Relaxed surfaces of Ba8SiO6 (I4/mmm)

Miller indices refer to the conventional cell with roughly a = 5.5 Å, c = 49.6 Å. A slab's termination, or an adsorbate's site, needn't be the most stable one. Unless it was free, the lattice is the bulk crystal's, which may come from another functional.

A (001) slab (16 Ba, 12 O and 2 Si atoms), relaxed in RPBE with the first 14 atoms held:
30
Lattice="5.6245 0 0 0 5.6245 0 0 0 38.1298" pbc="T T F"
Ba 2.812 0 6.73
Ba 0 2.812 6.73
O 0 0 6.933
Si 2.812 2.812 8.519
Ba 0 0 9.563
Ba 2.812 2.812 11.836
Si 0 0 12.92
Ba 2.812 0 14.693
Ba 0 2.812 14.693
O 2.812 2.812 14.825
Ba 2.812 2.812 17.527
O 2.812 0 17.62
O 0 2.812 17.62
Ba 0 0 17.692
O 0 0 20.328
Ba 2.812 0 20.435
Ba 0 2.812 20.435
O 2.812 2.812 20.531
O 2.812 0 23.205
O 0 2.812 23.205
Ba 2.812 2.812 23.237
Ba 0 0 23.292
Ba 2.812 0 26.136
Ba 0 2.812 26.136
O 0 0 26.169
O 2.812 2.812 26.26
O 2.812 0 28.732
O 0 2.812 28.732
Ba 0 0 28.886
Ba 2.812 2.812 28.896

A (001) slab with C added as an adsorbate (32 Ba, 1 C, 24 O and 4 Si atoms), relaxed in RPBE with the first 32 atoms held:
61
Lattice="5.6245 5.6245 0 -5.6245 5.6245 0 0 0 38.1298" pbc="T T F"
Ba -2.812 2.812 6.743
Ba 2.812 2.812 6.743
Ba 0 0 6.751
Ba 0 5.625 6.751
O 0 2.812 6.89
O -2.812 5.625 6.89
O 2.812 5.625 6.89
O 0 8.437 6.89
O -2.812 2.812 9.401
O 2.812 2.812 9.401
O 0 0 9.451
Ba 0 2.812 9.5
Ba -2.812 5.625 9.5
O 0 5.625 9.451
Ba 2.812 5.625 9.5
Ba 0 8.437 9.5
Ba 0 0 12.376
Ba -2.812 2.812 12.376
O 0 2.812 12.376
Ba 2.812 2.812 12.376
O -2.812 5.625 12.376
Ba 0 5.625 12.376
O 2.812 5.625 12.376
O 0 8.437 12.376
O -2.812 2.812 15.161
Ba 0 2.812 15.21
O 2.812 2.812 15.161
Ba -2.812 5.625 15.21
Ba 2.812 5.625 15.21
Ba 0 8.437 15.21
O 0 0 15.267
O 0 5.625 15.267
Ba 0 0 17.933
Ba 0 5.625 17.933
O -0.002 2.812 18.021
O -2.812 5.623 18.021
O 2.812 5.627 18.021
O 0.002 8.437 18.021
Ba -2.812 2.812 18.118
Ba 2.812 2.812 18.084
O 2.812 2.812 20.799
O -2.812 2.812 20.862
Ba 0.028 2.812 20.929
Ba 2.812 5.596 20.929
Ba -2.812 5.653 20.93
Ba -0.028 8.437 20.93
Si 0 0 22.706
Si 0.001 5.624 22.706
Ba -2.812 2.811 23.626
Ba 2.811 2.815 23.856
Ba -5.623 5.624 26.094
Ba -0.002 5.627 26.094
Si -2.813 2.814 26.97
Si 2.812 2.812 27.134
O 0 0 28.68
O 0 5.625 28.68
C -2.813 2.813 28.766
Ba -0.012 2.813 29.005
Ba -2.813 5.613 29.007
Ba 2.812 5.637 29.005
Ba 0.011 8.438 29.007

A (001) slab (32 Ba, 24 O and 4 Si atoms), relaxed in RPBE with the first 32 atoms held:
60
Lattice="5.6245 5.6245 0 -5.6245 5.6245 0 0 0 38.1298" pbc="T T F"
Ba -2.812 2.812 6.743
Ba 2.812 2.812 6.743
Ba 0 0 6.751
Ba 0 5.625 6.751
O 0 2.812 6.89
O -2.812 5.625 6.89
O 2.812 5.625 6.89
O 0 8.437 6.89
O -2.812 2.812 9.401
O 2.812 2.812 9.401
O 0 0 9.451
Ba 0 2.812 9.5
Ba -2.812 5.625 9.5
O 0 5.625 9.451
Ba 2.812 5.625 9.5
Ba 0 8.437 9.5
Ba 0 0 12.376
Ba -2.812 2.812 12.376
O 0 2.812 12.376
Ba 2.812 2.812 12.376
O -2.812 5.625 12.376
Ba 0 5.625 12.376
O 2.812 5.625 12.376
O 0 8.437 12.376
O -2.812 2.812 15.161
Ba 0 2.812 15.21
O 2.812 2.812 15.161
Ba -2.812 5.625 15.21
Ba 2.812 5.625 15.21
Ba 0 8.437 15.21
O 0 0 15.267
O 0 5.625 15.267
Ba 0 0 17.935
Ba 0 5.625 17.935
O 0 2.812 18.019
O -2.812 5.624 18.019
O 2.812 5.625 18.019
O 0 8.437 18.019
Ba -2.813 2.813 18.11
Ba -2.812 8.436 18.107
O -2.812 2.812 20.831
O 2.812 2.812 20.824
Ba 0.002 2.812 20.936
Ba -2.812 5.626 20.94
Ba 2.812 5.623 20.935
Ba -0.002 8.437 20.939
Si -0.002 0.001 22.707
Si 0.002 5.623 22.707
Ba 2.809 2.819 23.781
Ba 2.815 8.432 23.771
Ba -5.618 5.621 26.065
Ba -0.007 5.629 26.065
Si -2.815 2.816 27.11
Si -2.812 8.436 27.117
O -5.622 5.621 28.708
O 0.001 5.622 28.708
Ba -0.001 2.815 28.903
Ba -2.814 5.625 28.909
Ba 2.811 5.626 28.901
Ba 0 8.44 28.907
